Relaxed structures from a DFT study of the aqueous equilibrium [Co(C2H3N3)(H2O)5]²⁺ + C2H3N3 ⇌ [Co(C2H3N3)2(H2O)4]²⁺ + H2O; ligand, in any protonation state: 1,2,4-triazole

They can include metastable forms and fragments. Learned potentials proposed many of the starting structures.

A dissolved species (4 C, 1 Co, 14 H, 6 N and 4 O atoms, charge +2, quartet), relaxed in B3LYP-D4 in a continuum of water:
29
pbc="F F F"
Co 0.022 -0.069 0.03
C -1.328 2.058 3.336
N -2.29 1.099 3.417
C -2.055 0.239 2.399
N -1.002 0.656 1.729
N -0.541 1.805 2.319
H -1.244 2.898 4.023
H -2.651 -0.645 2.186
C 1.546 -0.562 -3.808
N 2.294 -1.554 -3.254
C 1.96 -1.595 -1.943
N 1.053 -0.67 -1.712
N 0.789 -0.015 -2.887
H 1.586 -0.281 -4.859
H 2.381 -2.282 -1.214
O 1.142 -1.437 1.239
O 1.448 1.469 0.517
O -1.002 1.271 -1.304
O -1.386 -1.643 -0.406
H -3.039 1.037 4.108
H 2.972 -2.15 -3.73
H 1.086 -1.302 2.199
H 0.947 -2.377 1.097
H 0.989 1.97 1.232
H 1.62 2.106 -0.194
H -0.911 2.213 -1.094
H -0.528 1.13 -2.158
H -1.629 -1.716 -1.344
H -2.228 -1.653 0.076

A dissolved species (4 C, 1 Co, 12 H, 6 N and 3 O atoms, charge +2, quartet), relaxed in B3LYP-D4 in a continuum of water:
26
pbc="F F F"
Co -0.539 0.346 0.391
C -0.241 -3.743 0.665
N -1.123 -3.709 -0.373
C -1.352 -2.407 -0.637
N -0.641 -1.68 0.204
N 0.061 -2.522 1.028
H 0.14 -4.659 1.111
H -2.013 -2.03 -1.415
C 1.577 2.783 -2.1
N 2.633 2.509 -1.284
C 2.172 1.679 -0.325
N 0.891 1.458 -0.548
N 0.512 2.155 -1.669
H 1.633 3.431 -2.972
H 2.764 1.269 0.489
O -1.689 1.027 1.94
O -1.895 0.913 -1.11
O 0.998 -0.131 1.912
H 0.848 0.218 2.805
H -2.719 1.344 -0.83
H -1.308 1.156 2.824
H 3.588 2.86 -1.377
H -1.532 -4.51 -0.857
H -2.288 1.777 1.784
H -1.397 1.573 -1.641
H 0.92 -1.108 1.986

A dissolved species (4 C, 1 Co, 14 H, 6 N and 4 O atoms, charge +2, quartet), relaxed in B3LYP-D4 in a continuum of water:
29
pbc="F F F"
Co -0.649 0.319 0.799
C 3.488 0.221 0.401
N 3.309 1.261 -0.457
C 1.979 1.51 -0.48
N 1.379 0.664 0.328
N 2.328 -0.152 0.887
H 4.456 -0.219 0.635
H 1.5 2.286 -1.073
C -1.364 -1.059 -3.062
N -0.809 -2.219 -2.619
C -0.503 -2.02 -1.316
N -0.859 -0.799 -0.983
N -1.404 -0.188 -2.082
H -1.717 -0.899 -4.079
H -0.04 -2.758 -0.664
O -0.504 1.599 2.503
O -2.661 -0.086 1.429
O 0.113 -1.346 1.931
O -1.406 1.946 -0.384
H 4.033 1.756 -0.979
H -0.654 -3.071 -3.16
H 0.154 1.341 3.168
H -1.327 1.752 2.995
H -3.267 -0.377 0.728
H -2.748 -0.747 2.134
H 1.088 -1.233 1.827
H -0.061 -1.307 2.884
H -2.243 2.323 -0.069
H -1.613 1.504 -1.241

A dissolved species (4 C, 1 Co, 14 H, 6 N and 4 O atoms, charge +2, quartet), relaxed in B3LYP-D4 in a continuum of water:
29
pbc="F F F"
Co -0.248 -0.705 -0.444
C 1.175 -1.517 2.188
N 0.398 -0.647 1.545
C 0.152 0.332 2.466
N 0.732 0.105 3.628
N 1.373 -1.068 3.43
H 1.592 -2.442 1.793
H -0.458 1.21 2.264
C -0.617 3.417 -0.775
N 0.684 3.373 -1.17
C 1.038 2.068 -1.166
N 0.001 1.352 -0.787
N -1.046 2.201 -0.538
H -1.196 4.334 -0.678
H 2.021 1.687 -1.433
O -0.921 -0.86 -2.492
O -0.704 -2.795 -0.208
O -2.252 -0.125 0.215
O 1.691 -1.263 -1.146
H 1.92 -1.503 4.174
H 1.275 4.166 -1.422
H -1.627 -0.244 -2.745
H -1.218 -1.733 -2.795
H -0.895 -3.293 -1.019
H -1.442 -2.988 0.392
H -2.967 -0.501 -0.322
H -2.246 0.841 0.015
H 1.787 -1.264 -2.112
H 1.997 -2.138 -0.856

A dissolved species (4 C, 1 Co, 12 H, 6 N and 3 O atoms, charge +2, quartet), relaxed in B3LYP-D4 in a continuum of water:
26
pbc="F F F"
Co -0.563 0.355 0.418
C -0.188 -3.73 0.631
N -1.082 -3.698 -0.396
C -1.345 -2.397 -0.634
N -0.641 -1.669 0.212
N 0.091 -2.509 1.013
H 0.22 -4.645 1.056
H -2.024 -2.022 -1.397
C 1.577 2.74 -2.101
N 2.634 2.451 -1.291
C 2.165 1.636 -0.324
N 0.878 1.438 -0.536
N 0.503 2.134 -1.659
H 1.639 3.381 -2.979
H 2.755 1.22 0.488
O -1.695 1.096 1.952
O -1.915 0.913 -1.093
O 0.961 -0.114 1.955
H 0.778 0.199 2.854
H -2.737 1.353 -0.82
H -1.296 1.314 2.81
H 3.594 2.785 -1.393
H -1.478 -4.5 -0.89
H -2.332 1.803 1.754
H -1.411 1.565 -1.629
H 0.914 -1.096 1.996

A dissolved species with 12 outer waters (4 C, 1 Co, 38 H, 6 N and 16 O atoms, charge +2, quartet), relaxed in B3LYP-D4 in a continuum of water:
65
pbc="F F F"
Co 0.552 0.128 0.139
C 2.115 -0.457 2.779
N 1.279 0.333 2.105
C 0.958 1.313 2.996
N 1.549 1.162 4.167
N 2.278 0.034 4.008
H 2.6 -1.358 2.408
H 0.285 2.137 2.768
C -0.176 4.208 -0.522
N 1.169 4.235 -0.706
C 1.582 2.955 -0.567
N 0.543 2.187 -0.312
N -0.575 2.979 -0.28
H -0.817 5.086 -0.575
H 2.614 2.623 -0.653
O -0.145 -0.254 -1.866
O 0.295 -2.024 0.481
O -1.413 0.392 1.062
O 2.553 -0.151 -0.548
H 2.866 -0.343 4.782
H 1.762 5.069 -0.917
H -0.906 0.243 -2.26
H -0.383 -1.209 -1.966
H -0.225 -2.438 -0.251
H -0.228 -2.152 1.305
H -2.236 0.085 0.585
H -1.57 1.326 1.271
H 2.616 -0.04 -1.525
H 2.855 -1.069 -0.347
O 2.18 0.309 -3.226
H 2.42 -0.389 -3.853
H 1.269 0.086 -2.922
O 2.695 6.488 -1.271
H 3.206 6.419 -2.093
H 3.355 6.695 -0.589
O -0.988 -2.833 -1.769
H -1.899 -2.581 -2.045
H -0.657 -3.504 -2.411
O -1.354 -1.796 2.701
H -0.991 -1.752 3.599
H -1.361 -0.871 2.364
O -2.328 0.842 -3.046
H -2.248 1.333 -3.877
H -2.728 1.464 -2.379
O -3.362 -1.615 -2.436
H -4.108 -1.929 -2.968
H -3.068 -0.764 -2.843
O -3.722 -0.402 0.03
H -3.667 -0.909 -0.812
H -3.946 -1.06 0.732
O -3.246 2.285 -0.969
H -2.347 2.493 -0.614
H -3.543 1.498 -0.473
O 3.833 -0.924 6.125
H 4.786 -0.93 5.941
H 3.63 -1.836 6.386
O 2.945 -2.743 0.268
H 3.069 -3.409 -0.425
H 1.97 -2.684 0.4
O -4.049 -2.175 2.123
H -3.108 -2.159 2.414
H -4.214 -3.091 1.854
O 0.067 -4.7 -3.487
H -0.486 -5.489 -3.601
H 0.2 -4.366 -4.388

A dissolved species with 12 outer waters (4 C, 1 Co, 38 H, 6 N and 16 O atoms, charge +2, quartet), relaxed in B3LYP-D4 in a continuum of water:
65
pbc="F F F"
Co -0.07 0.148 0.018
C 4.028 0.132 -1.126
N 3.785 1.462 -1.246
C 2.488 1.63 -0.903
N 1.964 0.462 -0.586
N 2.94 -0.488 -0.728
H 4.988 -0.337 -1.332
H 1.969 2.584 -0.893
C -1.488 -1.483 -3.602
N -0.277 -2.096 -3.605
C 0.337 -1.702 -2.468
N -0.458 -0.889 -1.8
N -1.615 -0.748 -2.521
H -2.235 -1.596 -4.386
H 1.333 -2.013 -2.166
O 0.3 1.41 1.726
O -2.084 -0.157 0.769
O 0.473 -1.601 1.144
O -0.67 1.97 -0.923
H 4.458 2.204 -1.541
H 0.104 -2.744 -4.332
H 0.691 0.91 2.477
H -0.545 1.791 2.056
H -2.819 -0.078 0.112
H -2.195 -1.004 1.265
H 1.103 -2.264 0.744
H -0.307 -2.09 1.496
H -1.558 2.356 -0.688
H -0.644 1.941 -1.891
O -2.721 1.209 4.874
H -2.326 1.837 5.498
H -2.644 1.64 3.991
O -1.239 -1.131 4.64
H -0.333 -0.862 4.374
H -1.744 -0.289 4.74
O -1.869 -2.344 2.325
H -2.393 -3.152 2.43
H -1.725 -1.963 3.236
O 2.402 -3.087 0.069
H 2.963 -3.285 0.852
H 2.719 -2.208 -0.265
O -3.113 2.896 -0.294
H -3.556 2.1 -0.662
H -3.42 3.662 -0.833
O 0.692 -3.822 -5.551
H 1.527 -3.533 -5.953
H 0.88 -4.711 -5.209
O -3.778 0.377 -1.273
H -3.058 -0.003 -1.853
H -4.584 -0.123 -1.468
O -2.343 2.059 2.295
H -2.697 2.656 1.605
H -2.36 1.183 1.835
O 5.631 3.393 -2.019
H 5.4 3.866 -2.834
H 5.759 4.093 -1.358
O 1.241 -0.465 3.504
H 1.147 -1.013 2.688
H 2.149 -0.592 3.817
O 3.891 -3.531 2.391
H 4.665 -4.109 2.294
H 3.356 -3.957 3.079
O -3.878 5.116 -1.75
H -3.845 4.983 -2.711
H -4.789 5.4 -1.576
